Relaxed structures from a DFT study of Zn on Ga's site in free-standing monolayer GaS

They can include metastable forms and reference structures, such as a clean host or a free molecule. Learned potentials proposed many of the starting structures, and made any amorphous part.

A slab (Ga71S72Zn, charge +2, net moment 1 μB), relaxed in r2SCAN+rVV10:
144
Lattice="21.4627 0 0 -10.7314 18.5873 0 0 0 21" pbc="T T F"
S 3.595 2.074 8.186
S 7.157 2.065 8.192
S 10.732 2.06 8.194
S 14.308 2.064 8.193
S 17.871 2.074 8.186
S 0.001 2.178 8.213
S -1.795 5.163 8.201
S 1.797 5.163 8.201
S 5.368 5.165 8.191
S 8.939 5.161 8.221
S 12.525 5.161 8.226
S 16.098 5.165 8.193
S 0.001 8.248 8.207
S -3.58 8.26 8.178
S 3.583 8.26 8.18
S 7.151 8.263 8.189
S 10.732 8.265 8.221
S 14.314 8.264 8.194
S -5.367 11.355 8.179
S -1.794 11.355 8.227
S 1.796 11.355 8.229
S 5.37 11.355 8.18
S 8.943 11.357 8.191
S 12.522 11.357 8.192
S 10.733 14.438 8.186
S -7.157 14.45 8.202
S -3.587 14.463 8.208
S 0.001 14.464 8.228
S 3.589 14.463 8.208
S 7.159 14.45 8.201
S -8.844 17.498 8.215
S 8.846 17.498 8.213
S -5.361 17.561 8.202
S -1.786 17.558 8.179
S 1.788 17.558 8.179
S 5.363 17.561 8.201
Ga 0.001 0 8.445
Ga 7.174 0.002 9.272
Ga 14.291 0.001 9.272
Ga 3.66 0.06 9.319
Ga 17.805 0.059 9.319
Ga 1.883 3.139 9.319
Ga 5.392 3.113 9.276
Ga 8.946 3.084 9.268
Ga 12.518 3.082 9.268
Ga 16.073 3.112 9.276
Ga 19.583 3.139 9.319
Ga -3.586 6.211 9.272
Ga 0.001 6.186 9.283
Ga 3.59 6.21 9.271
Ga 7.144 6.206 9.268
Ga 10.73 6.197 9.264
Ga 14.321 6.206 9.268
Ga -5.359 9.297 9.266
Ga -1.797 9.273 9.267
Ga 1.799 9.272 9.267
Ga 5.364 9.295 9.266
Ga 8.929 9.297 9.268
Ga 12.534 9.298 9.268
Ga -7.146 12.374 9.271
Ga -3.599 12.393 9.267
Ga 0 12.391 9.262
Ga 3.601 12.393 9.267
Ga 7.149 12.373 9.271
Ga 10.732 12.361 9.276
Ga 8.955 15.388 9.318
Ga 12.51 15.388 9.319
Ga -5.373 15.494 9.284
Ga -1.801 15.508 9.267
Ga 1.803 15.508 9.267
Ga 5.375 15.494 9.283
Ga 0.001 18.58 9.266
Ga 7.174 0 11.71
Ga 14.29 -0.001 11.71
Ga 5.379 3.105 11.72
Ga 8.945 3.084 11.709
Ga 12.519 3.082 11.709
Ga 16.087 3.104 11.72
Ga -3.585 6.213 11.71
Ga 0.001 6.19 11.72
Ga 3.589 6.211 11.71
Ga 7.143 6.205 11.708
Ga 10.73 6.197 11.711
Ga 14.322 6.205 11.709
Ga -5.358 9.297 11.705
Ga -1.798 9.274 11.708
Ga 1.8 9.274 11.708
Ga 5.363 9.295 11.704
Ga 8.929 9.299 11.708
Ga 12.533 9.3 11.708
Ga -7.143 12.374 11.71
Ga -3.597 12.391 11.709
Ga 0 12.391 11.711
Ga 3.6 12.392 11.709
Ga 7.147 12.374 11.71
Ga 10.732 12.377 11.72
Ga -5.37 15.492 11.72
Ga -1.799 15.507 11.709
Ga 1.801 15.507 11.709
Ga 5.372 15.492 11.72
Ga 0.001 18.58 11.705
Ga 3.618 0.02 11.752
Ga 17.847 0.019 11.75
Ga 1.827 3.121 11.751
Ga 19.639 3.122 11.75
Ga 8.942 15.445 11.751
Ga 12.523 15.445 11.751
Zn 0.001 0 12.6
S 12.524 5.161 12.748
S -1.793 11.355 12.746
S 1.795 11.355 12.745
S 0.001 14.463 12.745
S 3.595 2.075 12.819
S 7.16 2.064 12.786
S 10.732 2.059 12.778
S 14.305 2.063 12.785
S 17.87 2.075 12.818
S 0.001 2.208 12.821
S -1.805 5.19 12.794
S 1.807 5.19 12.793
S 5.369 5.168 12.786
S 8.94 5.161 12.753
S 16.098 5.168 12.785
S -3.583 8.266 12.794
S 0.001 8.261 12.773
S 3.586 8.266 12.792
S 7.151 8.263 12.782
S 10.732 8.265 12.753
S 14.315 8.265 12.778
S -5.364 11.35 12.794
S 5.366 11.349 12.792
S 8.94 11.354 12.786
S 12.525 11.355 12.786
S -7.138 14.427 12.794
S 7.141 14.428 12.793
S 10.732 14.437 12.818
S -3.576 14.456 12.773
S 3.578 14.457 12.772
S -8.818 17.483 12.822
S 8.82 17.483 12.821
S -5.332 17.556 12.794
S -1.779 17.558 12.794
S 1.781 17.558 12.794
S 5.335 17.556 12.794

A slab (Ga71S72Zn, charge +1), relaxed in r2SCAN+rVV10:
144
Lattice="21.4627 0 0 -10.7314 18.5873 0 0 0 21" pbc="T T F"
S 3.596 2.075 8.186
S 7.162 2.068 8.191
S 10.732 2.066 8.186
S 14.302 2.068 8.193
S 17.868 2.075 8.187
S 0 2.176 8.223
S -1.794 5.167 8.203
S 1.796 5.167 8.203
S 5.373 5.168 8.191
S 8.946 5.164 8.185
S 12.518 5.164 8.186
S 16.092 5.168 8.193
S -3.577 8.265 8.184
S 0.001 8.256 8.194
S 3.579 8.265 8.183
S 7.156 8.26 8.186
S 10.732 8.258 8.185
S 14.308 8.26 8.186
S -5.362 11.356 8.184
S -1.788 11.359 8.188
S 1.789 11.359 8.189
S 5.363 11.356 8.184
S 8.942 11.351 8.191
S 12.522 11.351 8.191
S -7.154 14.449 8.203
S 7.155 14.449 8.204
S 10.732 14.436 8.186
S -3.581 14.459 8.194
S 0.001 14.456 8.189
S 3.582 14.459 8.195
S -8.845 17.499 8.219
S 8.847 17.499 8.224
S -5.359 17.558 8.203
S -1.784 17.553 8.184
S 1.785 17.553 8.185
S 5.36 17.558 8.204
Ga 0.001 0 8.464
Ga 7.18 0.005 9.269
Ga 10.732 0.002 9.263
Ga 14.284 0.005 9.27
Ga 3.666 0.06 9.318
Ga 17.797 0.061 9.32
Ga 1.886 3.145 9.319
Ga 5.399 3.117 9.273
Ga 8.954 3.105 9.265
Ga 12.51 3.105 9.266
Ga 16.065 3.116 9.275
Ga 19.577 3.145 9.319
Ga 0.001 6.204 9.281
Ga 3.595 6.215 9.269
Ga 7.166 6.201 9.265
Ga 10.732 6.196 9.263
Ga 14.298 6.201 9.266
Ga 17.869 6.215 9.27
Ga -1.79 9.296 9.265
Ga 1.791 9.296 9.265
Ga 5.369 9.292 9.262
Ga 8.945 9.281 9.265
Ga 12.519 9.281 9.265
Ga 16.095 9.292 9.263
Ga -3.575 12.388 9.265
Ga 0.001 12.391 9.264
Ga 3.577 12.388 9.266
Ga 7.147 12.367 9.269
Ga 10.732 12.354 9.274
Ga 14.317 12.367 9.269
Ga 8.951 15.381 9.32
Ga 12.513 15.383 9.318
Ga -5.358 15.485 9.28
Ga -1.785 15.49 9.265
Ga 1.786 15.489 9.266
Ga 5.359 15.485 9.282
Ga 3.624 0.02 11.749
Ga 7.181 0.002 11.706
Ga 10.732 0.002 11.702
Ga 14.282 0.002 11.708
Ga 1.831 3.128 11.75
Ga 5.387 3.109 11.716
Ga 8.952 3.104 11.703
Ga 12.512 3.104 11.704
Ga 16.078 3.109 11.718
Ga 19.633 3.129 11.75
Ga -3.592 6.218 11.707
Ga 0.001 6.209 11.717
Ga 3.594 6.217 11.706
Ga 7.165 6.2 11.703
Ga 10.732 6.196 11.702
Ga 14.299 6.2 11.704
Ga -5.367 9.293 11.701
Ga -1.79 9.298 11.704
Ga 1.792 9.298 11.704
Ga 5.368 9.292 11.701
Ga 8.945 9.283 11.703
Ga 12.519 9.283 11.703
Ga -7.142 12.367 11.706
Ga -3.573 12.387 11.703
Ga 0.001 12.391 11.702
Ga 3.575 12.387 11.704
Ga 7.144 12.367 11.707
Ga 10.732 12.369 11.716
Ga 12.526 15.439 11.749
Ga -5.353 15.483 11.717
Ga -1.782 15.489 11.704
Ga 1.784 15.489 11.704
Ga 5.355 15.483 11.718
Ga 17.838 0.021 11.751
Ga 8.937 15.438 11.75
Zn 21.457 0.001 12.58
S 3.599 2.077 12.815
S 7.166 2.067 12.78
S 10.732 2.065 12.779
S 14.298 2.067 12.781
S 17.866 2.077 12.817
S 0 2.208 12.812
S -1.805 5.196 12.789
S 1.807 5.196 12.788
S 5.374 5.172 12.78
S 8.947 5.165 12.78
S 12.517 5.165 12.781
S 16.09 5.172 12.781
S -3.58 8.272 12.782
S 0.001 8.27 12.78
S 3.582 8.271 12.782
S 7.155 8.261 12.778
S 10.732 8.257 12.78
S 14.309 8.261 12.779
S 5.359 11.35 12.782
S 8.94 11.348 12.78
S 12.524 11.348 12.78
S -5.358 11.35 12.782
S -1.786 11.36 12.778
S 1.787 11.36 12.778
S -7.134 14.426 12.788
S 7.135 14.424 12.789
S 10.733 14.433 12.815
S -3.569 14.452 12.78
S 0.001 14.454 12.778
S 3.57 14.452 12.781
S -8.822 17.485 12.81
S 8.817 17.482 12.814
S -5.328 17.553 12.787
S -1.777 17.553 12.782
S 1.778 17.552 12.783
S 5.329 17.553 12.789

A slab (Ga71S72Zn, net moment 1 μB), relaxed in r2SCAN+rVV10:
144
Lattice="21.4627 0 0 -10.7314 18.5873 0 0 0 21" pbc="T T F"
S 3.582 2.066 8.204
S 7.156 2.065 8.203
S 10.731 2.066 8.198
S 14.307 2.065 8.202
S 17.882 2.067 8.203
S -1.789 5.169 8.195
S 1.79 5.169 8.195
S 5.367 5.164 8.202
S 8.944 5.163 8.198
S 12.52 5.163 8.198
S 16.097 5.164 8.202
S -3.577 8.264 8.196
S 0 8.26 8.203
S 3.578 8.263 8.195
S 7.156 8.26 8.197
S 10.732 8.26 8.198
S 14.308 8.261 8.197
S -5.364 11.358 8.197
S -1.788 11.36 8.198
S 1.788 11.36 8.197
S 5.364 11.358 8.195
S 8.943 11.358 8.202
S 12.521 11.358 8.203
S -7.15 14.454 8.198
S -3.578 14.458 8.205
S 0 14.456 8.198
S 3.579 14.458 8.203
S 7.15 14.454 8.196
S 10.732 14.453 8.203
S -5.36 17.553 8.199
S -1.786 17.554 8.198
S 1.786 17.554 8.197
S 5.361 17.553 8.196
S 0 2.076 8.292
S -8.933 17.55 8.293
S 8.935 17.55 8.292
Ga 0.001 0.001 9.299
Ga 3.621 0.018 9.307
Ga 7.161 -0.002 9.276
Ga 10.732 0.001 9.273
Ga 14.303 -0.001 9.274
Ga 17.842 0.018 9.305
Ga 1.827 3.127 9.303
Ga 5.371 3.101 9.28
Ga 8.945 3.099 9.275
Ga 12.518 3.099 9.274
Ga 16.092 3.101 9.278
Ga 19.637 3.128 9.304
Ga -3.578 6.202 9.274
Ga 0.001 6.195 9.28
Ga 3.58 6.202 9.274
Ga 7.157 6.197 9.274
Ga 10.732 6.196 9.274
Ga 14.306 6.197 9.274
Ga -5.366 9.293 9.272
Ga -1.789 9.295 9.273
Ga 1.791 9.295 9.273
Ga 5.367 9.293 9.271
Ga 8.943 9.291 9.273
Ga 12.52 9.291 9.274
Ga -7.15 12.387 9.275
Ga -3.576 12.39 9.274
Ga 0 12.392 9.273
Ga 3.577 12.39 9.273
Ga 7.15 12.387 9.274
Ga 10.732 12.386 9.279
Ga 8.937 15.443 9.304
Ga 12.526 15.443 9.306
Ga -5.366 15.49 9.283
Ga -1.786 15.49 9.275
Ga 1.787 15.49 9.274
Ga 5.366 15.49 9.28
Ga 3.608 0.001 11.737
Ga 10.732 0.001 11.71
Ga 17.855 0.001 11.734
Ga -1.806 3.124 11.733
Ga 1.807 3.125 11.732
Ga 5.367 3.098 11.719
Ga 8.945 3.099 11.712
Ga 12.518 3.099 11.711
Ga 16.096 3.098 11.717
Ga -3.579 6.206 11.713
Ga 0.001 6.198 11.72
Ga 3.58 6.206 11.712
Ga 7.157 6.196 11.711
Ga 10.732 6.196 11.711
Ga 14.306 6.197 11.711
Ga -5.366 9.293 11.709
Ga -1.79 9.297 11.71
Ga 1.791 9.297 11.71
Ga 5.367 9.293 11.708
Ga 8.944 9.291 11.71
Ga 12.52 9.291 11.711
Ga -7.146 12.384 11.714
Ga -3.575 12.389 11.712
Ga 0 12.391 11.71
Ga 3.576 12.389 11.71
Ga 7.147 12.384 11.712
Ga 10.732 12.391 11.718
Ga -8.928 15.462 11.736
Ga -5.363 15.488 11.723
Ga -1.785 15.489 11.712
Ga 1.786 15.489 11.711
Ga 5.364 15.488 11.72
Ga 8.929 15.461 11.733
Ga -3.567 18.584 11.715
Ga 3.568 18.584 11.713
Zn 0.002 -0.001 11.904
S 0.001 2.129 12.746
S 8.889 17.523 12.748
S 3.586 2.071 12.805
S 7.16 2.065 12.785
S 10.732 2.065 12.785
S 14.304 2.065 12.784
S 17.877 2.07 12.803
S -1.798 5.191 12.801
S 1.799 5.19 12.801
S 5.368 5.168 12.784
S 8.944 5.164 12.786
S 12.519 5.164 12.786
S 16.095 5.168 12.783
S -3.579 8.268 12.786
S 0.001 8.268 12.783
S 3.581 8.269 12.785
S 7.155 8.261 12.784
S 10.732 8.26 12.786
S 14.309 8.261 12.785
S -5.36 11.352 12.787
S -1.786 11.36 12.786
S 1.788 11.36 12.785
S 5.361 11.352 12.785
S 8.94 11.355 12.784
S 12.523 11.355 12.784
S -7.135 14.434 12.803
S 7.136 14.434 12.801
S 10.731 14.447 12.804
S -3.57 14.453 12.785
S 0.001 14.455 12.786
S 3.571 14.453 12.783
S -8.887 17.522 12.751
S -5.336 17.55 12.803
S 5.337 17.55 12.801
S -1.78 17.553 12.787
S 1.782 17.553 12.786

A slab (Ga71S72Zn, charge -1), relaxed in r2SCAN+rVV10:
144
Lattice="21.4627 0 0 -10.7314 18.5873 0 0 0 21" pbc="T T F"
S 0 2.06 8.159
S 3.566 2.059 8.205
S 7.15 2.066 8.182
S 10.731 2.066 8.182
S 14.313 2.066 8.182
S 17.897 2.06 8.204
S -1.788 5.16 8.193
S 1.787 5.16 8.192
S 5.363 5.16 8.183
S 8.942 5.163 8.182
S 12.521 5.163 8.182
S 16.099 5.16 8.182
S -3.576 8.261 8.18
S 0 8.261 8.182
S 3.576 8.261 8.18
S 7.154 8.261 8.182
S 10.732 8.262 8.181
S 14.309 8.261 8.182
S -5.365 11.36 8.179
S -1.788 11.359 8.181
S 1.788 11.359 8.181
S 5.366 11.36 8.178
S 8.945 11.363 8.18
S 12.518 11.362 8.18
S -7.157 14.46 8.19
S -3.577 14.457 8.181
S 0 14.457 8.181
S 3.577 14.457 8.181
S 7.157 14.46 8.189
S 10.732 14.469 8.202
S -8.948 17.558 8.157
S -5.37 17.556 8.192
S -1.789 17.554 8.179
S 1.789 17.555 8.179
S 5.37 17.556 8.19
S 8.949 17.559 8.158
Ga 7.147 -0.002 9.257
Ga -1.753 3.078 9.275
Ga 1.754 3.079 9.274
Ga 5.351 3.09 9.262
Ga 8.937 3.095 9.255
Ga 12.525 3.095 9.255
Ga 16.111 3.09 9.261
Ga -3.572 6.191 9.258
Ga 0 6.19 9.263
Ga 3.572 6.191 9.258
Ga 7.148 6.193 9.255
Ga 10.731 6.196 9.254
Ga 14.314 6.193 9.255
Ga -5.363 9.296 9.253
Ga -1.788 9.292 9.255
Ga 1.788 9.291 9.255
Ga 5.363 9.295 9.252
Ga 8.943 9.3 9.253
Ga 12.52 9.3 9.254
Ga -7.156 12.399 9.256
Ga -3.579 12.394 9.254
Ga 0 12.392 9.254
Ga 3.579 12.393 9.254
Ga 7.156 12.399 9.255
Ga 10.732 12.407 9.259
Ga -8.943 15.531 9.271
Ga -5.37 15.493 9.261
Ga -1.791 15.49 9.254
Ga 1.791 15.49 9.254
Ga 5.37 15.493 9.26
Ga 8.943 15.529 9.27
Ga -7.19 18.567 9.273
Ga 0 18.584 9.253
Ga 3.584 18.585 9.256
Ga 7.189 18.567 9.272
Ga 0.001 0.001 9.374
Ga -1.739 3.075 11.719
Ga 1.74 3.075 11.718
Ga 5.349 3.088 11.696
Ga 8.937 3.095 11.692
Ga 12.525 3.095 11.691
Ga 16.114 3.089 11.696
Ga -3.572 6.194 11.693
Ga 0 6.192 11.701
Ga 3.572 6.194 11.693
Ga 7.149 6.193 11.691
Ga 10.731 6.196 11.691
Ga 14.314 6.193 11.691
Ga -5.363 9.296 11.69
Ga -1.788 9.293 11.692
Ga 1.788 9.293 11.692
Ga 5.363 9.295 11.689
Ga 8.943 9.3 11.69
Ga 12.52 9.3 11.69
Ga -7.153 12.396 11.691
Ga -3.578 12.393 11.692
Ga 0 12.392 11.691
Ga 3.578 12.393 11.691
Ga 7.153 12.397 11.69
Ga 10.732 12.411 11.694
Ga -8.939 15.542 11.715
Ga -5.369 15.491 11.699
Ga -1.79 15.49 11.692
Ga 1.79 15.49 11.691
Ga 5.369 15.491 11.698
Ga 8.938 15.543 11.714
Ga -7.198 18.558 11.717
Ga -3.581 18.584 11.692
Ga 0 18.584 11.689
Ga 3.581 18.584 11.691
Ga 7.198 18.557 11.716
Zn 0.001 0 11.777
S 0.001 2.109 12.843
S 3.571 2.062 12.762
S 7.154 2.065 12.766
S 10.731 2.065 12.761
S 14.309 2.065 12.765
S 17.892 2.061 12.762
S -1.795 5.177 12.767
S 1.796 5.177 12.767
S 5.365 5.163 12.766
S 8.943 5.164 12.763
S 12.52 5.163 12.763
S 16.097 5.163 12.766
S -3.579 8.266 12.765
S 0 8.269 12.768
S 3.579 8.265 12.765
S 7.154 8.262 12.761
S 10.731 8.262 12.762
S 14.308 8.262 12.761
S -5.363 11.356 12.764
S -1.788 11.36 12.764
S 1.788 11.36 12.764
S 5.364 11.356 12.764
S 8.943 11.36 12.764
S 12.52 11.36 12.765
S -7.147 14.444 12.765
S 7.146 14.444 12.764
S -3.571 14.454 12.767
S 0 14.456 12.763
S 3.571 14.453 12.766
S 10.731 14.464 12.76
S -8.904 17.532 12.841
S 8.905 17.532 12.839
S -5.351 17.554 12.765
S -1.784 17.554 12.765
S 1.785 17.554 12.764
S 5.351 17.554 12.765

A slab (Ga71S72Zn, charge -1), relaxed in HSE06:
144
Lattice="21.5908 0 0 -10.7954 18.6982 0 0 0 21" pbc="T T F"
S 0 2.072 8.148
S -9.001 17.662 8.147
S 9.002 17.662 8.147
S 3.585 2.07 8.195
S 7.191 2.077 8.165
S 10.796 2.077 8.163
S 14.4 2.077 8.165
S 18.006 2.07 8.194
S -1.797 5.188 8.178
S 1.798 5.189 8.177
S 5.394 5.189 8.165
S 8.995 5.193 8.162
S 12.596 5.193 8.162
S 16.197 5.189 8.165
S -3.597 8.309 8.161
S 0 8.309 8.164
S 3.598 8.309 8.16
S 7.197 8.31 8.162
S 10.796 8.312 8.162
S 14.394 8.31 8.162
S -5.398 11.428 8.161
S -1.799 11.427 8.162
S 1.799 11.427 8.161
S 5.398 11.428 8.16
S 8.999 11.432 8.165
S 12.593 11.432 8.165
S -7.201 14.547 8.177
S -3.6 14.544 8.164
S 0 14.544 8.162
S 3.6 14.544 8.164
S 7.201 14.547 8.177
S 10.796 14.558 8.194
S -5.403 17.661 8.177
S -1.8 17.659 8.161
S 1.801 17.659 8.161
S 5.403 17.661 8.176
Ga 5.383 3.108 9.238
Ga 8.99 3.112 9.227
Ga 12.601 3.112 9.227
Ga 16.208 3.108 9.238
Ga -3.592 6.227 9.232
Ga 0.001 6.227 9.239
Ga 3.592 6.228 9.231
Ga 7.191 6.229 9.227
Ga 10.795 6.233 9.225
Ga 14.4 6.229 9.227
Ga -1.798 9.347 9.227
Ga 1.799 9.347 9.227
Ga -5.395 9.351 9.225
Ga 5.395 9.351 9.225
Ga 8.996 9.356 9.226
Ga 12.595 9.356 9.226
Ga -7.198 12.473 9.232
Ga -3.6 12.467 9.227
Ga 0 12.466 9.226
Ga 3.6 12.467 9.227
Ga 7.198 12.473 9.231
Ga 10.796 12.482 9.238
Ga -5.403 15.585 9.238
Ga -1.802 15.583 9.227
Ga 1.802 15.583 9.227
Ga 5.403 15.585 9.238
Ga -3.606 18.695 9.232
Ga 0 18.695 9.226
Ga 3.606 18.696 9.231
Ga -1.762 3.096 9.256
Ga 1.763 3.097 9.256
Ga -8.995 15.624 9.255
Ga 8.995 15.623 9.254
Ga -7.233 18.676 9.255
Ga 7.233 18.677 9.254
Ga -0.001 0.001 9.363
Ga -1.75 3.097 11.725
Ga 1.751 3.097 11.725
Ga 5.381 3.107 11.698
Ga 8.991 3.113 11.689
Ga 12.601 3.113 11.688
Ga 16.21 3.107 11.697
Ga -3.593 6.232 11.691
Ga 0 6.231 11.701
Ga 3.594 6.233 11.691
Ga 7.191 6.23 11.688
Ga 10.795 6.233 11.687
Ga 14.4 6.23 11.688
Ga -1.798 9.349 11.689
Ga 1.799 9.349 11.689
Ga -5.395 9.351 11.686
Ga 5.395 9.351 11.686
Ga 8.996 9.356 11.688
Ga 12.595 9.356 11.688
Ga -7.194 12.47 11.692
Ga -3.599 12.466 11.689
Ga 0 12.466 11.687
Ga 3.599 12.466 11.689
Ga 7.195 12.47 11.691
Ga 10.796 12.485 11.697
Ga -8.989 15.633 11.724
Ga -5.4 15.583 11.701
Ga -1.8 15.582 11.69
Ga 1.8 15.582 11.689
Ga 5.4 15.583 11.701
Ga 8.989 15.633 11.724
Ga -7.238 18.667 11.724
Ga -3.601 18.694 11.692
Ga 0 18.695 11.687
Ga 3.602 18.694 11.692
Ga 7.239 18.666 11.723
Zn 0.002 0 11.807
S 7.197 8.311 12.75
S 14.394 8.31 12.75
S 3.593 2.075 12.758
S 7.198 2.077 12.757
S 10.796 2.077 12.75
S 14.394 2.077 12.757
S 17.997 2.075 12.757
S -1.807 5.212 12.761
S 1.808 5.213 12.761
S 5.398 5.195 12.757
S 8.996 5.194 12.751
S 12.595 5.194 12.751
S 16.193 5.195 12.756
S -3.6 8.316 12.755
S 0 8.32 12.758
S 3.6 8.316 12.754
S 10.796 8.31 12.751
S -5.394 11.422 12.755
S -1.798 11.428 12.753
S 1.798 11.428 12.753
S 5.394 11.422 12.754
S 8.995 11.426 12.756
S 12.596 11.426 12.756
S -7.185 14.527 12.761
S -3.591 14.539 12.758
S 0 14.542 12.753
S 3.591 14.538 12.757
S 7.186 14.527 12.76
S 10.795 14.549 12.757
S 8.945 17.629 12.85
S -5.378 17.657 12.761
S -1.793 17.658 12.755
S 1.794 17.658 12.755
S 5.379 17.657 12.761
S 0 2.138 12.853
S -8.943 17.628 12.852

A slab (Ga71S72Zn, charge -2, net moment 1 μB), relaxed in r2SCAN+rVV10:
144
Lattice="21.4627 0 0 -10.7314 18.5873 0 0 0 21" pbc="T T F"
S -0.002 2.058 8.153
S 3.565 2.058 8.207
S 7.148 2.063 8.175
S 10.729 2.063 8.18
S 14.31 2.063 8.176
S 17.893 2.058 8.209
S -1.79 5.158 8.188
S 1.785 5.159 8.187
S 5.361 5.16 8.174
S 8.942 5.163 8.171
S 12.516 5.162 8.172
S 16.097 5.159 8.174
S -3.58 8.256 8.17
S -0.003 8.263 8.177
S 3.574 8.257 8.168
S 7.151 8.261 8.179
S 10.729 8.259 8.171
S 14.306 8.26 8.182
S -5.372 11.36 8.171
S -1.79 11.359 8.172
S 1.785 11.359 8.172
S 5.366 11.36 8.17
S 8.942 11.363 8.176
S 12.517 11.363 8.175
S -7.16 14.459 8.192
S -3.579 14.454 8.18
S -0.003 14.454 8.173
S 3.573 14.455 8.177
S 7.155 14.459 8.19
S 10.73 14.469 8.211
S -8.951 17.557 8.159
S -5.372 17.554 8.19
S -1.794 17.554 8.17
S 1.788 17.555 8.17
S 5.367 17.554 8.19
S 8.947 17.558 8.161
Ga 3.57 6.191 9.249
Ga 10.729 6.195 9.245
Ga -5.357 9.299 9.25
Ga 5.352 9.298 9.248
Ga -0.003 12.39 9.245
Ga -0.003 18.574 9.249
Ga -1.753 3.079 9.272
Ga 1.749 3.08 9.271
Ga 5.36 3.095 9.259
Ga 8.931 3.1 9.251
Ga 12.526 3.099 9.251
Ga 16.098 3.095 9.26
Ga -3.575 6.19 9.25
Ga -0.002 6.192 9.258
Ga 7.15 6.185 9.25
Ga 14.309 6.184 9.251
Ga -1.8 9.294 9.251
Ga 1.795 9.294 9.251
Ga 8.948 9.3 9.25
Ga 12.51 9.301 9.251
Ga -7.158 12.397 9.252
Ga -3.583 12.381 9.253
Ga 3.579 12.383 9.251
Ga 7.153 12.397 9.251
Ga 10.729 12.396 9.261
Ga -8.941 15.531 9.278
Ga -5.371 15.49 9.262
Ga -1.785 15.495 9.252
Ga 1.781 15.495 9.251
Ga 5.367 15.49 9.26
Ga 8.937 15.529 9.276
Ga -7.189 18.563 9.275
Ga -3.585 18.584 9.251
Ga 3.58 18.584 9.251
Ga 7.185 18.563 9.275
Ga -0.001 0.001 9.375
Ga -1.74 3.076 11.714
Ga 1.737 3.077 11.714
Ga 5.357 3.093 11.69
Ga 8.931 3.1 11.683
Ga 12.526 3.099 11.683
Ga 16.101 3.093 11.691
Ga -3.576 6.195 11.688
Ga -0.002 6.194 11.692
Ga 3.57 6.196 11.687
Ga 7.15 6.185 11.682
Ga 10.729 6.195 11.685
Ga 14.309 6.184 11.683
Ga -5.357 9.298 11.682
Ga -1.8 9.295 11.683
Ga 1.795 9.295 11.683
Ga 5.353 9.298 11.681
Ga 8.948 9.299 11.682
Ga 12.51 9.301 11.683
Ga -7.154 12.394 11.69
Ga -3.581 12.38 11.685
Ga -0.003 12.39 11.686
Ga 3.577 12.382 11.684
Ga 7.149 12.394 11.688
Ga 10.729 12.399 11.692
Ga -8.936 15.543 11.719
Ga -5.369 15.489 11.696
Ga -1.784 15.494 11.685
Ga 1.78 15.495 11.684
Ga 5.364 15.489 11.695
Ga 8.932 15.541 11.717
Ga -7.198 18.552 11.717
Ga -3.581 18.582 11.689
Ga -0.004 18.574 11.682
Ga 3.576 18.582 11.688
Ga 7.193 18.553 11.716
Zn -0.002 0 11.779
S -0.002 2.109 12.843
S 3.57 2.062 12.755
S 7.153 2.063 12.763
S 10.728 2.063 12.752
S 14.304 2.062 12.763
S 17.887 2.062 12.755
S -1.798 5.178 12.761
S 1.794 5.178 12.761
S 5.362 5.165 12.762
S 8.943 5.164 12.76
S 12.515 5.163 12.761
S 16.095 5.163 12.764
S -3.582 8.261 12.764
S -0.002 8.27 12.76
S 3.576 8.262 12.764
S 7.151 8.261 12.751
S 10.729 8.258 12.76
S 14.306 8.26 12.751
S -5.368 11.354 12.765
S -1.788 11.359 12.761
S 1.784 11.359 12.76
S 5.362 11.355 12.763
S 8.938 11.358 12.763
S 12.519 11.358 12.765
S -7.146 14.441 12.766
S -3.57 14.45 12.762
S 7.141 14.441 12.763
S -0.002 14.452 12.761
S 3.566 14.451 12.762
S 10.729 14.46 12.757
S -8.906 17.533 12.847
S 8.903 17.533 12.843
S -5.35 17.553 12.765
S -1.788 17.554 12.765
S 1.782 17.554 12.763
S 5.345 17.552 12.763
